In3NSe3 (P-62m)

This crystal was built from Al3NSe3 (P-62m; itself a randomly generated crystal) by replacing Al by In.

How was it computed?
PBE+D3(BJ): plane-wave DFT (VASP), gave the structure

Computing times, on virtual CPUs of a shared server
Method | k-points | One run
PBE+D3(BJ) (VASP) | 5×5×9 | 2.1 min on 1 CPU
r2SCAN+rVV10 (VASP) | 5×5×9 | 3.9 min on 2 CPUs
One run is the wall time to compute the 7-atom cell from scratch, at fixed geometry with those k-points, plus any analysis of its bands, orbitals and charges, which differs between methods.

An atom moved by 1.3 Å as the cell relaxed, so its bonds may not be those that it was built with. A machine-learned potential finds that this structure, once disturbed, distorts and gains at least 225 meV per atom. The density of states is a broadened average over interpolated bands, and can be 20% or more from the value at the Fermi level itself. The orbitals' densities at the program's own Fermi level add up to more than the PBE+D3(BJ) density of states. Two such values in three are over 10% too low, and some by half.

Where are the atoms?
The crystal is hexagonal (P-62m). Its primitive cell in POSCAR format:
In3NSe3
1.0
6.9156 0 0
-3.4578 5.9891 0
0 0 3.6826
N In Se
1 3 3
Direct
0 0 0.5
0.6948 0.6948 0.5
0.3052 0 0.5
0 0.3052 0.5
0.5978 0 0
0 0.5978 0
0.4022 0.4022 0

What does the calculation predict?
Property | PBE+D3(BJ)
Formation energy (eV/atom) | −0.012
Volume per atom (Å³) | 21.79
Density of states at E_F (states/eV per atom) | 0.31

It has no band gap in PBE+D3(BJ), and the states at the Fermi level are mainly Se p.

What is known of its stability?
At 0 K, local-orbital LDA in the program CP2K finds it unstable, with imaginary vibration at the zone centre (down to 100i cm⁻¹).